Relaxed structures from a DFT study of these cases:
- an O vacancy with added 2 H near the interface of amorphous HfO2 on amorphous InGaZnO4
- an O vacancy near the interface of amorphous HfO2 on amorphous InGaZnO4

They can include metastable forms and reference structures, such as a clean host or a free molecule. Learned potentials proposed many of the starting structures, and made any amorphous part.

A periodic cell (Ga20H2Hf40In20O159Zn20, charge +3, net moment 1 μB), relaxed in r2SCAN:
261
Lattice="11 0 0 0 11 0 0 0 26.3517" pbc="T T T"
O 7.895 1.02 0.081
O 6.013 8.427 0.055
In 1.673 9.35 0.223
O 5.185 0.116 0.488
O 4.28 5.783 0.464
O 3.385 8.312 0.701
Ga 0.874 4.325 0.763
O 10.337 5.575 0.842
In 9.55 2.155 0.941
Zn 5.238 2.058 1.052
O 0.175 7.983 1.099
Zn 6.981 7.514 1.531
O 7.585 9.771 1.536
O 7.167 5.426 1.678
In 4.822 9.584 1.834
In 9.694 9.594 1.862
O 0.749 10.315 1.859
In 1.891 1.058 1.974
O 0.733 2.842 2.028
O 1.811 5.382 2.015
Zn 7.258 0.6 2.052
O 3.669 2.166 2.241
Ga 8.98 5.513 2.238
In 3.61 6.628 2.308
O 8.774 7.477 2.264
O 6.671 2.42 2.374
Ga 0.628 6.803 2.458
O 9.249 0.794 2.622
O 9.218 3.659 2.663
O 5.375 7.764 2.76
Zn 2.951 3.779 2.945
Zn 6.205 4.219 2.917
O 3.211 10.455 2.881
O 1.952 7.845 3.143
O 5.872 10.897 3.38
O 4.513 4.886 3.465
O 10.429 5.956 3.614
Ga 1.6 9.63 3.6
Zn 4.238 0.94 3.756
In 0.1 3.882 3.824
Zn 8.153 2.481 3.917
O 10.331 9.301 3.922
O 1.215 0.63 4.113
O 7.666 6.005 4.514
In 9.125 7.621 4.521
In 10.186 0.382 4.613
O 1.992 4.038 4.615
In 5.805 7.224 4.75
Ga 6.843 10.41 4.847
O 3.682 6.851 4.905
O 6.739 3.306 5.041
O 7.304 8.685 4.972
O 8.162 0.723 5.221
O 10.177 2.651 5.2
O 3.727 1.742 5.414
O 2.055 9.446 5.454
In 3.66 4.842 5.572
Ga 7.258 4.846 5.893
In 2.014 0.63 6.115
Zn 5.407 2.19 6.093
Ga 3.002 8.019 6.118
O 5.973 0.103 6.334
O 5.636 5.647 6.312
O 9.919 7.53 6.475
O 10.952 10.755 6.505
O 4.761 8.48 6.708
Zn 0.397 8.806 6.776
Ga 10.624 3.064 6.952
Ga 7.731 0.996 7.092
O 0.076 4.775 7.42
O 8.336 4.901 7.39
O 1.836 7.427 7.393
Ga 4.876 10.15 7.476
O 0.987 1.932 7.624
O 3.299 4.502 7.591
Ga 9.765 6.106 7.58
O 6.445 2.256 7.724
Zn 5.548 6.981 7.741
O 3.147 10.739 7.726
O 9.178 2.179 7.771
Zn 1.745 5.609 8.089
O 8.454 10.61 8.065
In 10.397 0.403 8.453
O 7.207 7.262 8.68
O 0.605 9.546 8.829
In 7.799 3.48 8.926
O 5.743 10.414 9.063
Zn 2.019 2.274 9.176
In 7.588 9.18 9.235
Ga 4.202 4.533 9.28
O 4.527 6.442 9.281
O 10.273 6.667 9.325
Ga 2.381 10.002 9.269
Zn 5.501 1.405 9.434
O 3.937 2.667 9.561
O 6.104 4.473 10.041
Ga 10.912 8.328 10.049
O 3.646 8.905 10.021
O 2.411 5.394 10.116
O 2.155 0.464 10.312
O 7.168 1.955 10.278
O 10.092 0.946 10.425
Ga 3.164 7.136 10.546
O 9.02 3.957 10.596
In 6.35 6.598 10.555
O 9.294 9.039 10.586
Ga 9.652 5.678 10.77
O 1.354 2.756 10.966
Ga 4.968 9.834 11.046
O 1.399 7.903 11.066
O 6.53 8.773 11.08
In 8.301 0.636 11.35
O 5.07 0.67 11.306
Zn 0.642 0.593 11.571
In 3.384 1.842 11.581
Ga 1.727 4.413 11.641
O 8.206 6.418 11.618
Zn 6.775 3.346 11.701
O 0.009 5.196 11.918
O 4.567 6.777 11.903
O 3.522 3.925 12.143
In 9.874 3.21 12.435
In 8.605 8.43 12.52
O 0.274 9.943 12.582
O 4.353 9.499 12.799
O 7.913 2.151 12.894
Ga 4.499 5.234 12.871
Ga 1.056 8.318 12.944
O 8.101 10.491 13.028
O 10.775 1.548 13.22
O 6.218 4.517 13.184
O 2.663 1.035 13.351
O 2.038 6.692 13.417
O 10.404 7.466 13.378
Zn 5.569 8.285 13.526
O 1.198 3.9 13.604
Zn 7.812 5.774 13.699
O 7.246 7.594 13.813
Zn 10.203 10.714 13.924
O 9.4 4.569 14.011
Hf 0.252 5.708 14.11
Zn 3.322 10.351 14.141
Hf 1.426 2.116 14.483
Hf 7.397 0.964 14.608
O 4.285 5.504 14.711
O 1.922 8.868 14.698
O 5.62 2.24 15.097
Hf 3.05 7.136 15.216
Hf 5.679 4.208 15.367
O 4.78 8.224 15.356
O 8.914 10.851 15.405
O 0.619 0.314 15.525
O 8.405 2.34 15.73
O 7.353 5.207 15.734
O 6.039 10.838 15.698
O 1.685 5.673 15.774
O 2.855 2.595 15.91
O 10.227 5.952 15.932
O 0.057 2.798 15.952
O 3.279 10.774 16.059
Hf 9.265 4.203 16.21
Hf 9.955 1.132 16.569
Hf 4.527 1.234 16.573
Hf 1.359 9.744 16.612
O 7.607 7.86 16.682
Hf 6.018 9.081 16.813
O 10.884 8.256 16.985
O 2.476 7.831 17.115
O 5.421 4.336 17.331
Hf 0.641 6.392 17.376
Hf 1.754 3.277 17.547
O 10.84 4.239 17.784
Hf 6.884 6.089 17.759
O 10.329 10.542 17.801
Hf 9.056 8.726 17.915
O 8.326 4.584 17.982
O 5.244 7.482 17.965
O 5.981 1.516 18.066
O 7.523 10.025 18.184
O 9.287 1.865 18.343
O 3.536 2.239 18.315
O 4.895 10.046 18.391
O 2.171 10.17 18.367
O 2.11 5.121 18.533
O 1.066 1.782 18.608
Hf 3.507 8.512 18.871
O 8.13 7.195 19.01
Hf 5.444 3.249 19.16
O 10.675 6.304 19.21
Hf 9.655 3.667 19.376
H 6.15 5.276 19.383
Hf 6.272 0.078 19.599
Hf 2.649 0.8 19.645
Hf 9.85 0.355 19.673
O 1.81 7.748 19.75
O 9.97 8.968 19.853
O 7.162 2.995 20.158
Hf 1.31 5.725 20.319
O 4.795 1.352 20.412
H 5.365 7.518 20.352
O 8.095 0.03 20.623
O 0.669 0.131 20.631
O 0.426 3.971 20.64
O 4.419 7.485 20.576
O 3.12 9.903 20.589
O 8.87 4.959 20.72
Hf 9.275 6.932 20.659
O 9.828 2.069 20.793
O 4.402 3.984 20.784
Hf 0.871 9.091 21.003
O 2.404 2.028 21.3
O 5.981 9.823 21.357
O 0.095 7.099 21.701
Hf 0.504 2.211 21.865
Hf 7.575 3.866 21.934
O 7.982 7.813 21.904
Hf 4.42 5.666 21.974
O 2.381 5.943 22.005
O 6.394 5.489 22.093
Hf 4.222 2.31 22.313
Hf 4.175 9.326 22.323
Hf 7.929 9.801 22.326
O 10.056 9.64 22.467
O 2.089 8.703 22.579
O 4.143 0.263 22.842
O 6.208 2.601 22.931
O 8.545 5.356 23.241
O 4.969 7.473 23.166
O 8.797 2.791 23.255
O 4.046 4.235 23.309
O 0.676 0.791 23.445
O 0.501 3.372 23.517
Hf 1.386 7.025 23.489
Hf 7.131 6.813 23.616
O 8.499 0.14 23.955
O 7.198 8.866 24.03
O 3.264 2.063 24.276
Hf 10.384 10.439 24.339
Hf 9.78 4.236 24.359
O 10.886 6.056 24.515
O 6.121 0.355 24.576
Hf 7.358 1.982 24.574
O 3.866 9.34 24.558
O 2.839 6.388 24.678
O 0.558 8.632 24.848
Hf 4.135 0.286 24.946
O 5.765 5.812 24.863
Hf 1.256 2.009 25.035
Hf 4.024 4.35 25.323
Hf 4.449 7.455 25.382
O 8.224 6.655 25.467
O 8.271 3.572 25.648
O 5.543 3.07 25.781
Hf 7.256 10.029 25.761
O 10.789 0.768 25.884
Hf 10.04 7.279 25.894
O 9.28 9.314 25.893
O 10.791 3.281 25.959
O 2.284 3.655 26.078
O 2.381 0.427 26.166
Zn 6.984 4.95 26.164

A periodic cell (Ga20H2Hf40In20O159Zn20, charge +4), relaxed in r2SCAN:
261
Lattice="11 0 0 0 11 0 0 0 26.3517" pbc="T T T"
O 6.002 8.446 0.049
In 1.556 9.525 0.17
O 5.275 0.114 0.479
O 4.307 5.833 0.465
O 3.297 8.407 0.65
O 10.241 5.487 0.712
Ga 0.805 4.274 0.791
Zn 5.226 2.056 1.064
In 9.016 2.457 1.104
O 0.143 8.023 1.077
O 7.682 9.832 1.449
Zn 6.979 7.653 1.598
O 7.15 5.51 1.742
In 4.743 9.633 1.821
O 1.791 5.492 1.908
In 9.716 9.64 1.887
O 0.756 10.358 1.949
In 1.909 1.118 2.059
O 6.866 2.487 2.11
Zn 7.244 0.546 2.185
O 0.952 2.997 2.198
O 3.749 2.193 2.312
Ga 8.974 5.619 2.263
In 3.624 6.627 2.344
O 8.788 7.538 2.277
Ga 0.683 6.899 2.451
O 9.202 0.947 2.735
O 9.234 3.802 2.783
O 5.344 7.84 2.766
Zn 2.897 3.803 2.946
Zn 6.231 4.174 2.915
O 3.215 10.512 2.937
O 2.002 7.903 3.162
O 4.523 4.877 3.438
O 5.861 10.919 3.451
O 10.476 6.054 3.589
Ga 1.622 9.672 3.64
Zn 4.24 0.968 3.833
In 0.117 4 3.912
O 10.332 9.344 3.951
Zn 8.295 2.485 4.063
O 1.232 0.681 4.179
O 7.708 6.045 4.533
In 9.15 7.665 4.547
In 10.205 0.398 4.657
O 2.008 4.152 4.656
In 5.831 7.242 4.742
O 3.719 6.86 4.903
Ga 6.84 10.428 4.913
O 6.75 3.319 4.963
O 7.314 8.706 4.985
O 10.163 2.711 5.231
O 8.182 0.713 5.31
O 3.725 1.809 5.467
O 2.069 9.464 5.487
In 3.715 4.84 5.572
Ga 7.284 4.845 5.868
Zn 5.422 2.207 6.122
Ga 3.022 8.023 6.115
In 2.028 0.658 6.169
O 5.667 5.641 6.302
O 5.966 0.119 6.39
O 9.938 7.556 6.498
O 10.968 10.777 6.547
O 4.776 8.48 6.725
Zn 0.421 8.827 6.799
Ga 10.62 3.082 6.994
Ga 7.737 0.997 7.157
O 0.084 4.798 7.428
O 8.352 4.893 7.376
O 1.862 7.44 7.403
Ga 4.876 10.139 7.516
O 3.329 4.514 7.597
Ga 9.764 6.12 7.582
O 0.99 1.958 7.659
O 6.471 2.299 7.719
Zn 5.564 6.97 7.736
O 9.196 2.182 7.815
O 3.156 10.751 7.763
Zn 1.771 5.612 8.05
O 8.47 10.62 8.127
In 10.41 0.42 8.498
O 7.227 7.245 8.684
O 0.61 9.557 8.848
In 7.805 3.49 8.935
O 5.758 10.401 9.094
Zn 2.012 2.281 9.216
In 7.592 9.166 9.247
Ga 4.2 4.525 9.292
O 4.557 6.428 9.287
O 10.27 6.674 9.33
Ga 2.389 9.991 9.291
Zn 5.501 1.398 9.46
O 3.93 2.666 9.581
Ga 10.91 8.327 10.043
O 3.671 8.893 10.008
O 6.11 4.45 10.101
O 2.441 5.383 10.136
O 2.155 0.454 10.338
O 7.2 1.934 10.262
O 10.096 0.959 10.481
Ga 3.187 7.133 10.539
O 9.05 3.951 10.583
In 6.367 6.583 10.552
O 9.302 9.043 10.606
Ga 9.672 5.669 10.763
O 1.322 2.748 11.005
O 1.411 7.908 11.044
O 6.552 8.76 11.106
Ga 4.979 9.839 11.066
In 8.285 0.606 11.358
O 5.097 0.669 11.354
Zn 0.646 0.556 11.599
In 3.399 1.806 11.586
Ga 1.739 4.409 11.647
O 8.219 6.389 11.619
Zn 6.768 3.29 11.695
O 0.018 5.183 11.919
O 4.598 6.73 11.909
O 3.513 3.874 12.179
In 9.915 3.169 12.38
In 8.594 8.42 12.519
O 0.291 9.934 12.625
O 4.305 9.38 12.755
O 7.897 2.138 12.909
Ga 4.467 5.205 12.867
Ga 1.073 8.294 12.904
O 8.138 10.484 13.069
O 6.2 4.47 13.242
O 10.756 1.522 13.268
O 10.414 7.456 13.347
O 2.649 1.013 13.359
O 2.055 6.641 13.36
Zn 5.572 8.212 13.468
O 1.195 3.889 13.622
Zn 7.884 5.76 13.639
O 7.261 7.548 13.819
O 9.412 4.532 14.004
Zn 3.346 10.323 14.045
Zn 10.204 10.676 13.971
Hf 0.24 5.712 14.091
Hf 1.402 2.104 14.462
Hf 7.428 0.936 14.618
O 1.946 8.824 14.649
O 4.255 5.424 14.739
O 5.64 2.247 15.161
Hf 3.053 7.11 15.155
Hf 5.73 4.201 15.261
O 4.798 8.143 15.338
O 8.919 10.843 15.469
O 0.593 0.28 15.617
O 7.354 5.18 15.745
O 1.648 5.719 15.743
O 6.025 10.809 15.65
O 8.408 2.335 15.762
O 2.863 2.566 15.895
O 10.196 6.007 15.909
O 0.07 2.769 15.954
O 3.314 10.701 15.982
Hf 9.31 4.203 16.197
Hf 4.481 1.192 16.531
Hf 1.477 9.709 16.546
Hf 9.942 1.158 16.628
O 7.658 7.901 16.608
Hf 5.962 9.065 16.759
O 10.897 8.346 17.006
O 2.538 7.803 17.081
Hf 0.642 6.429 17.368
Hf 1.738 3.27 17.51
O 5.358 4.498 17.533
O 10.916 4.318 17.648
Hf 7.063 6.266 17.614
H 4.556 5.032 17.705
O 5.347 7.335 17.944
Hf 9.083 8.832 17.939
O 5.911 1.375 18.044
O 8.396 4.695 17.967
O 10.081 10.672 17.994
O 7.397 9.954 18.159
O 3.471 2.138 18.283
O 2.132 10.217 18.329
O 9.36 2.111 18.389
O 2.191 5.104 18.405
O 4.825 9.854 18.359
O 0.995 1.838 18.648
Hf 3.479 8.313 18.918
O 8.174 7.22 18.984
O 10.687 6.094 19.227
Hf 5.322 2.946 19.277
Hf 9.826 3.954 19.367
O 1.535 7.821 19.505
Hf 2.523 0.762 19.636
Hf 6.192 10.862 19.573
Hf 9.777 0.645 19.758
O 9.962 8.859 19.83
O 7.054 3.077 20.118
Hf 1.566 5.844 20.277
O 3.726 6.758 20.254
O 4.765 1.26 20.398
O 8.052 0.031 20.595
O 0.589 0.171 20.601
O 0.58 4.059 20.589
Hf 9.399 6.977 20.631
O 3.094 9.779 20.555
O 8.816 5.03 20.747
O 4.326 3.913 20.757
O 9.685 2.379 20.965
Hf 0.809 9.114 20.975
H 6.809 5.906 21.094
O 2.374 1.993 21.335
O 5.936 9.686 21.285
O 0.188 7.07 21.642
O 6.405 5.424 21.828
Hf 0.514 2.428 21.941
Hf 7.814 3.598 21.932
Hf 4.287 5.675 21.921
O 8.01 7.673 21.911
O 2.26 5.686 22.163
Hf 4.181 2.311 22.337
O 10.103 9.498 22.331
Hf 7.895 9.695 22.277
Hf 4.111 9.338 22.357
O 2.076 8.646 22.543
O 4.181 0.261 22.832
O 6.232 2.624 22.838
O 4.897 7.43 22.927
O 4.077 4.193 23.314
O 8.375 5.128 23.313
O 0.51 0.877 23.373
O 8.781 2.674 23.532
Hf 1.348 6.964 23.495
O 0.427 3.442 23.633
Hf 7.103 6.769 23.6
O 8.488 10.9 23.819
O 7.039 8.804 23.954
O 3.13 1.986 24.2
Hf 10.368 10.324 24.208
O 6.124 0.395 24.538
O 10.8 6.029 24.456
O 3.863 9.367 24.532
Hf 9.707 4.229 24.577
Hf 7.147 2.135 24.706
O 2.854 6.374 24.682
O 5.692 5.854 24.793
O 0.543 8.527 24.796
Hf 4.156 0.322 24.965
Hf 1.207 1.875 25.071
Hf 3.906 4.43 25.311
O 8.207 6.655 25.38
Hf 4.406 7.53 25.436
O 5.382 2.998 25.691
O 9.239 9.234 25.747
Hf 7.291 10.055 25.701
O 0.168 0.251 25.81
O 8.104 3.702 25.837
Hf 10.033 7.298 25.863
O 2.169 3.677 26.01
O 10.663 2.979 26.119
O 8.006 1.022 26.23
Zn 6.904 5.217 26.225
O 2.559 0.571 26.31

A periodic cell (Ga20H2Hf40In20O159Zn20, charge +4), relaxed in r2SCAN:
261
Lattice="11 0 0 0 11 0 0 0 26.3517" pbc="T T T"
O 6.012 8.433 0.046
In 1.559 9.527 0.166
O 5.285 0.099 0.462
O 4.32 5.823 0.453
O 3.304 8.409 0.638
O 10.232 5.464 0.67
Ga 0.815 4.269 0.797
Zn 5.234 2.045 1.05
In 9.003 2.452 1.11
O 0.15 8.017 1.071
O 7.687 9.844 1.445
Zn 6.98 7.644 1.6
O 7.153 5.5 1.744
In 4.749 9.629 1.819
O 1.792 5.499 1.897
In 9.718 9.64 1.892
O 0.761 10.352 1.95
In 1.914 1.114 2.063
O 6.868 2.479 2.094
Zn 7.253 0.544 2.216
O 0.972 2.999 2.206
Ga 8.982 5.612 2.244
O 8.796 7.532 2.248
O 3.762 2.182 2.305
In 3.637 6.609 2.341
Ga 0.697 6.906 2.452
O 9.207 0.944 2.744
O 9.242 3.8 2.782
O 5.348 7.835 2.764
Zn 6.246 4.159 2.93
O 3.223 10.513 2.93
Zn 2.912 3.787 2.956
O 2.021 7.905 3.154
O 4.532 4.868 3.437
O 5.864 10.909 3.46
O 10.48 6.052 3.571
Ga 1.639 9.67 3.642
Zn 4.248 0.966 3.836
In 0.125 4 3.917
O 10.33 9.332 3.948
Zn 8.327 2.487 4.095
O 1.237 0.673 4.182
O 7.712 6.04 4.534
In 9.155 7.652 4.549
In 10.212 0.38 4.668
O 2.017 4.156 4.654
In 5.834 7.239 4.748
O 3.726 6.856 4.901
Ga 6.845 10.422 4.925
O 6.761 3.315 4.961
O 7.322 8.701 4.973
O 10.169 2.71 5.236
O 8.19 0.704 5.319
O 3.731 1.806 5.468
O 2.084 9.461 5.483
In 3.718 4.841 5.584
Ga 7.29 4.842 5.875
Zn 5.424 2.198 6.138
Ga 3.031 8.018 6.117
In 2.037 0.649 6.177
O 5.672 5.637 6.304
O 5.969 0.112 6.397
O 9.943 7.542 6.497
O 10.978 10.761 6.552
O 4.787 8.472 6.726
Zn 0.427 8.81 6.814
Ga 10.622 3.077 7.007
Ga 7.743 0.988 7.17
O 0.092 4.793 7.432
O 8.36 4.88 7.38
O 1.866 7.429 7.394
Ga 4.883 10.128 7.528
O 3.336 4.512 7.605
Ga 9.768 6.112 7.592
O 0.994 1.949 7.66
O 6.48 2.29 7.728
Zn 5.568 6.961 7.748
O 9.201 2.171 7.823
O 3.16 10.734 7.766
Zn 1.776 5.608 8.075
O 8.476 10.604 8.129
In 10.416 0.406 8.504
O 7.233 7.237 8.691
O 0.614 9.542 8.854
In 7.805 3.484 8.955
O 5.766 10.398 9.101
Zn 2.011 2.274 9.224
Ga 4.209 4.517 9.303
O 4.561 6.422 9.298
O 10.278 6.671 9.336
In 7.598 9.156 9.262
Ga 2.393 9.98 9.301
Zn 5.506 1.393 9.481
O 3.933 2.657 9.583
O 3.677 8.879 10.008
O 6.113 4.44 10.099
O 2.442 5.38 10.141
Ga 10.915 8.321 10.062
O 2.155 0.448 10.338
O 7.199 1.936 10.293
O 10.104 0.945 10.483
O 9.076 3.945 10.575
In 6.368 6.569 10.563
Ga 3.199 7.121 10.567
O 9.305 9.035 10.62
Ga 9.676 5.668 10.772
O 1.328 2.748 11.011
O 1.42 7.907 11.061
O 6.55 8.751 11.111
Ga 4.979 9.829 11.071
In 8.298 0.599 11.374
O 5.091 0.657 11.367
Zn 0.653 0.547 11.609
In 3.4 1.807 11.594
O 8.218 6.38 11.624
Zn 6.755 3.281 11.738
Ga 1.751 4.407 11.661
O 0.026 5.182 11.924
O 4.603 6.695 11.93
O 3.523 3.87 12.183
In 9.921 3.174 12.384
In 8.586 8.403 12.533
O 0.294 9.934 12.646
O 4.286 9.352 12.745
O 7.92 2.123 12.925
Ga 4.528 5.156 12.9
Ga 1.07 8.29 12.918
O 8.145 10.475 13.084
O 2.623 0.994 13.348
O 10.745 1.515 13.267
O 6.227 4.442 13.271
O 10.412 7.451 13.343
O 2.049 6.628 13.379
Zn 5.552 8.185 13.467
O 1.189 3.877 13.627
Zn 7.815 5.729 13.652
O 7.247 7.545 13.826
O 9.412 4.534 14.005
Zn 3.315 10.297 14.021
Zn 10.173 10.678 13.97
Hf 0.233 5.709 14.089
Hf 1.386 2.088 14.46
Hf 7.411 0.964 14.626
O 1.933 8.801 14.659
O 4.269 5.411 14.756
O 5.627 2.236 15.141
Hf 3.054 7.073 15.168
O 4.782 8.133 15.344
Hf 5.682 4.189 15.458
O 8.901 10.873 15.488
O 0.557 0.282 15.639
O 7.353 5.217 15.738
O 6.008 10.807 15.658
O 8.381 2.358 15.797
O 1.647 5.686 15.77
O 2.86 2.552 15.875
O 10.196 6.039 15.899
O 0.053 2.771 15.956
O 3.29 10.687 15.953
Hf 9.283 4.242 16.181
Hf 4.486 1.154 16.489
Hf 1.465 9.711 16.536
O 7.628 7.874 16.638
Hf 9.913 1.178 16.651
Hf 5.952 9.042 16.763
O 10.87 8.37 17.028
O 2.516 7.803 17.088
Hf 0.633 6.454 17.364
Hf 1.722 3.312 17.465
O 5.514 4.378 17.505
O 10.909 4.35 17.613
Hf 7.004 6.206 17.641
Hf 9.036 8.824 17.949
O 5.883 1.403 18.042
O 8.417 4.706 17.986
O 5.323 7.378 17.978
O 10.022 10.696 18.026
O 7.362 9.958 18.175
O 3.435 2.174 18.256
O 4.791 9.892 18.34
O 2.106 10.271 18.315
O 2.145 5.101 18.439
O 9.283 2.135 18.453
O 0.96 1.926 18.67
Hf 3.489 8.314 18.902
O 8.141 7.207 19.001
Hf 5.134 3.049 19.093
O 10.691 6.102 19.232
H 7.645 2.668 19.306
Hf 9.925 3.99 19.364
O 1.532 7.841 19.501
Hf 2.506 0.777 19.646
Hf 6.141 10.9 19.561
Hf 9.772 0.638 19.789
O 9.941 8.855 19.84
O 7.027 2.967 20.005
O 4.668 1.265 20.349
Hf 1.582 5.881 20.28
O 3.716 6.776 20.268
O 3.075 9.789 20.549
O 8.027 0.063 20.598
O 0.593 0.183 20.605
Hf 9.384 6.976 20.622
O 4.383 3.92 20.734
O 0.578 4.104 20.651
O 8.796 5.007 20.701
O 9.663 2.413 20.989
Hf 0.807 9.118 20.974
H 6.827 5.905 21.088
O 2.355 2.035 21.348
O 5.923 9.7 21.277
O 0.184 7.082 21.644
O 6.425 5.406 21.812
Hf 4.304 5.686 21.918
O 8.011 7.677 21.914
Hf 0.505 2.464 21.974
Hf 7.881 3.601 21.96
O 2.279 5.694 22.167
Hf 4.191 2.302 22.295
Hf 4.107 9.341 22.342
O 10.095 9.525 22.324
Hf 7.881 9.705 22.268
O 2.074 8.653 22.541
O 4.179 0.266 22.817
O 6.277 2.619 22.773
O 4.912 7.432 22.913
O 4.098 4.183 23.29
O 8.402 5.12 23.289
O 0.494 0.898 23.378
Hf 1.353 6.969 23.489
O 8.806 2.693 23.55
Hf 7.111 6.771 23.596
O 0.431 3.468 23.668
O 8.475 10.915 23.807
O 7.038 8.805 23.951
O 3.129 1.99 24.185
Hf 10.356 10.335 24.204
O 6.119 0.404 24.521
O 10.804 6.048 24.451
O 3.872 9.368 24.518
Hf 9.716 4.262 24.628
Hf 7.154 2.132 24.696
O 2.862 6.372 24.676
O 5.696 5.849 24.776
O 0.539 8.536 24.79
Hf 4.154 0.328 24.951
Hf 1.212 1.875 25.079
Hf 3.907 4.423 25.289
O 8.22 6.63 25.359
Hf 4.409 7.531 25.431
O 5.384 2.986 25.668
O 9.227 9.235 25.733
Hf 7.279 10.062 25.7
O 0.176 0.242 25.809
O 8.091 3.704 25.838
Hf 10.034 7.315 25.859
O 2.175 3.674 26.009
O 10.663 2.966 26.134
O 8.012 1.026 26.208
Zn 6.882 5.214 26.23
O 2.566 0.575 26.307
